Relaxed structures: Fd-3m PrMg2(110) on Im-3m Li(110)

1 cell of PrMg2(110) on 6 of Li(110), with [1-10] along [1-1-1]; the film is strained by −2.1% and −2.1% in the plane and +1.7% along its normal. The learned potential PET-MAD placed the film on the substrate, for up to three pairs of terminations. DFT then relaxed up to 6 Å on each side of the interface, with the rest of the substrate held and the rest of the film rigid, and the same atoms of each slab alone.

The interface (30 Li, 16 Mg and 8 Pr atoms), relaxed in r2SCAN+rVV10:
54
Lattice="-6.0169 0 0 0 -8.5092 0 0 0 35.84" pbc="T T F"
Li -3.017 -8.492 6.506
Li -0.009 -8.492 6.506
Li -4.02 -5.656 6.506
Li -1.012 -5.656 6.506
Li -5.023 -2.82 6.506
Li -2.014 -2.82 6.506
Li -5.009 -7.088 8.867
Li -2.001 -7.088 8.867
Li -6.012 -4.252 8.867
Li -3.004 -4.252 8.867
Li -4.006 -1.415 8.867
Li -0.998 -1.415 8.867
Li -4.011 -5.673 11.282
Li -1.003 -5.673 11.282
Li -5.014 -2.836 11.282
Li -2.006 -2.836 11.282
Li -3.009 0 11.282
Li 0 0 11.282
Li -3.269 -4.237 13.595
Li -0.784 -1.402 13.598
Li -5.036 -7.077 13.66
Li -2.03 -7.074 13.723
Li -0.257 -4.406 13.725
Li -3.795 -1.236 13.723
Li -5.038 -2.815 15.746
Li -2.032 -2.815 15.746
Li -0.471 -8.173 16.026
Li -3.595 -5.958 16.026
Li -0.561 -5.145 16.759
Li -3.505 -0.478 16.756
Mg -5.041 -7.064 18.563
Mg -2.033 -7.064 18.554
Pr -3.54 -3.802 18.655
Pr -0.525 -1.818 18.651
Mg -0.53 -4.936 20.087
Mg -3.535 -0.681 20.086
Pr -0.53 -8.065 21.674
Pr -3.534 -6.06 21.675
Mg -5.041 -2.807 21.688
Mg -2.032 -2.807 21.69
Mg -0.528 -4.928 23.238
Mg -3.536 -0.686 23.237
Mg -5.039 -7.061 24.81
Mg -2.03 -7.063 24.808
Pr -3.542 -3.845 24.817
Pr -0.524 -1.767 24.82
Mg -0.527 -4.958 26.372
Mg -3.536 -0.662 26.369
Pr -0.538 -8.085 27.916
Pr -3.527 -6.044 27.918
Mg -5.044 -2.81 27.929
Mg -2.034 -2.815 27.934
Mg -0.521 -5.046 29.442
Mg -3.541 -0.58 29.439

The strained slab of Fd-3m PrMg2(110) alone (16 Mg and 8 Pr atoms), relaxed in r2SCAN+rVV10:
24
Lattice="-6.0169 0 0 0 -8.5092 0 0 0 24" pbc="T T F"
Mg -5.039 -7.056 6.594
Mg -2.03 -7.056 6.593
Pr -3.534 -3.885 6.715
Pr -0.526 -1.716 6.712
Mg -0.525 -4.885 8.038
Mg -3.534 -0.715 8.038
Pr -0.526 -8.083 9.6
Pr -3.532 -6.029 9.604
Mg -5.037 -2.798 9.651
Mg -2.029 -2.798 9.651
Mg -0.525 -4.926 11.206
Mg -3.533 -0.667 11.207
Mg -2.026 -7.05 12.764
Mg -5.035 -7.048 12.765
Pr -3.538 -3.832 12.772
Pr -0.52 -1.754 12.775
Mg -0.523 -4.945 14.327
Mg -3.532 -0.649 14.324
Pr -0.534 -8.072 15.871
Pr -3.523 -6.031 15.873
Mg -5.04 -2.796 15.884
Mg -2.03 -2.802 15.89
Mg -0.517 -5.033 17.397
Mg -3.537 -0.566 17.394

The interface (30 Li, 16 Mg and 8 Pr atoms), relaxed in r2SCAN+rVV10:
54
Lattice="-6.0169 0 0 0 -8.5092 0 0 0 35.84" pbc="T T F"
Li -3.017 -8.492 6.862
Li -0.009 -8.492 6.862
Li -4.02 -5.656 6.862
Li -1.012 -5.656 6.862
Li -5.023 -2.82 6.862
Li -2.014 -2.82 6.862
Li -5.009 -7.088 9.222
Li -2.001 -7.088 9.222
Li -6.012 -4.252 9.222
Li -3.004 -4.252 9.222
Li -4.006 -1.415 9.222
Li -0.998 -1.415 9.222
Li -4.011 -5.673 11.638
Li -1.003 -5.673 11.638
Li -5.014 -2.836 11.638
Li -2.006 -2.836 11.638
Li -3.009 0 11.638
Li 0 0 11.638
Li -4.019 -1.407 13.714
Li -5.967 -4.328 14.002
Li -2.073 -7.058 14.085
Li -5.112 -7.2 14.195
Li -2.916 -4.149 14.172
Li -1.027 -1.425 14.186
Li -4.889 -2.66 15.997
Li -3.241 -0.243 16.117
Li -0.991 -5.624 16.529
Li -4.018 -5.654 16.602
Li -2.092 -2.704 16.986
Li -6.003 -0.152 16.984
Mg -2.415 -7.473 18.352
Mg -5.583 -3.745 18.358
Mg -4.011 -1.358 19.447
Mg -1.008 -1.367 19.683
Pr -5.457 -6.699 19.87
Pr -2.554 -4.537 19.896
Mg -2.506 -7.772 21.324
Mg -5.514 -3.463 21.328
Pr -2.5 -2.348 22.848
Mg -4.012 -5.622 22.915
Mg -1.002 -5.621 22.903
Pr -5.524 -0.381 22.854
Mg -2.507 -7.747 24.435
Mg -5.517 -3.493 24.437
Pr -5.518 -6.702 26.047
Pr -2.511 -4.539 26.049
Mg -4.012 -1.369 25.965
Mg -1.003 -1.365 25.965
Mg -2.506 -7.8 27.588
Mg -5.515 -3.451 27.582
Pr -2.513 -2.438 28.918
Pr -5.514 -0.306 28.924
Mg -4.016 -5.629 29.029
Mg -1.007 -5.62 29.027

The strained slab of Fd-3m PrMg2(110) alone (16 Mg and 8 Pr atoms), relaxed in r2SCAN+rVV10:
24
Lattice="-6.0169 0 0 0 -8.5092 0 0 0 24" pbc="T T F"
Mg -2.515 -7.535 6.567
Mg -5.52 -3.724 6.567
Mg -4.018 -1.374 8.025
Mg -1.009 -1.375 8.024
Pr -5.523 -6.688 8.238
Pr -2.512 -4.57 8.236
Mg -2.513 -7.766 9.674
Mg -5.521 -3.491 9.674
Pr -2.513 -2.36 11.211
Pr -5.52 -0.387 11.214
Mg -4.017 -5.628 11.261
Mg -1.009 -5.628 11.261
Mg -2.512 -7.755 12.801
Mg -5.521 -3.501 12.802
Mg -4.016 -1.377 14.331
Mg -1.007 -1.373 14.331
Pr -5.522 -6.71 14.412
Pr -2.516 -4.547 14.415
Mg -5.519 -3.459 15.948
Mg -2.51 -7.808 15.953
Pr -2.517 -2.446 17.284
Pr -5.518 -0.314 17.29
Mg -4.02 -5.637 17.395
Mg -1.011 -5.628 17.393

The interface (30 Li, 16 Mg and 8 Pr atoms), relaxed in r2SCAN+rVV10:
54
Lattice="-6.0169 0 0 0 -8.5092 0 0 0 38.4" pbc="T T F"
Li -3.017 -8.492 7.595
Li -0.009 -8.492 7.595
Li -4.02 -5.656 7.595
Li -1.012 -5.656 7.595
Li -5.023 -2.82 7.595
Li -2.014 -2.82 7.595
Li -5.009 -7.088 9.956
Li -2.001 -7.088 9.956
Li -6.012 -4.252 9.956
Li -3.004 -4.252 9.956
Li -4.006 -1.415 9.956
Li -0.998 -1.415 9.956
Li -4.011 -5.673 12.371
Li -1.003 -5.673 12.371
Li -5.014 -2.836 12.371
Li -2.006 -2.836 12.371
Li -3.009 0 12.371
Li 0 0 12.371
Li -2.145 -7.219 14.652
Li -5.106 -7.082 14.749
Li -3.037 -4.271 14.776
Li -3.787 -1.274 14.847
Li -0.783 -1.347 14.769
Li -0.02 -4.31 14.898
Li -1.387 -6.078 16.928
Li -1.79 -2.789 17.024
Li -4.79 -2.67 17.029
Li -4.047 -5.829 17.216
Li -5.979 -8.376 17.322
Li -3.051 -0.319 18.037
Mg -0.118 -4.511 18.689
Mg -1.672 -6.869 19.906
Mg -4.687 -6.903 19.963
Pr -3.136 -3.642 20.052
Pr -0.15 -1.552 20.198
Mg -3.152 -0.462 21.537
Mg -0.145 -4.763 21.621
Pr -3.153 -5.843 23.106
Pr -0.147 -7.888 23.159
Mg -4.645 -2.614 23.155
Mg -1.659 -2.615 23.159
Mg -0.145 -4.731 24.701
Mg -3.154 -0.477 24.702
Mg -1.642 -6.854 26.256
Mg -4.662 -6.848 26.257
Pr -3.155 -3.666 26.311
Pr -0.149 -1.554 26.263
Mg -3.154 -0.425 27.802
Mg -0.145 -4.736 27.877
Pr -3.151 -5.786 29.27
Pr -0.15 -7.843 29.361
Mg -1.651 -2.551 29.366
Mg -4.668 -2.547 29.362
Mg -3.156 -0.304 30.846

The strained slab of Fd-3m PrMg2(110) alone (16 Mg and 8 Pr atoms), relaxed in r2SCAN+rVV10:
24
Lattice="-6.0169 0 0 0 -8.5092 0 0 0 25.6" pbc="T T F"
Mg -0.147 -4.617 6.641
Mg -4.649 -6.873 8.103
Mg -1.66 -6.873 8.104
Pr -3.155 -3.649 8.156
Pr -0.146 -1.564 8.261
Mg -3.154 -0.496 9.635
Mg -0.145 -4.726 9.704
Pr -0.144 -7.927 11.196
Pr -3.152 -5.842 11.208
Mg -4.649 -2.625 11.234
Mg -1.659 -2.625 11.234
Mg -0.143 -4.763 12.795
Mg -3.153 -0.509 12.797
Mg -4.661 -6.879 14.352
Mg -1.64 -6.886 14.351
Pr -3.154 -3.698 14.406
Pr -0.148 -1.586 14.357
Mg -3.153 -0.457 15.897
Mg -0.143 -4.768 15.972
Pr -3.15 -5.818 17.365
Pr -0.148 -7.875 17.456
Mg -4.666 -2.579 17.457
Mg -1.65 -2.583 17.461
Mg -3.155 -0.337 18.941
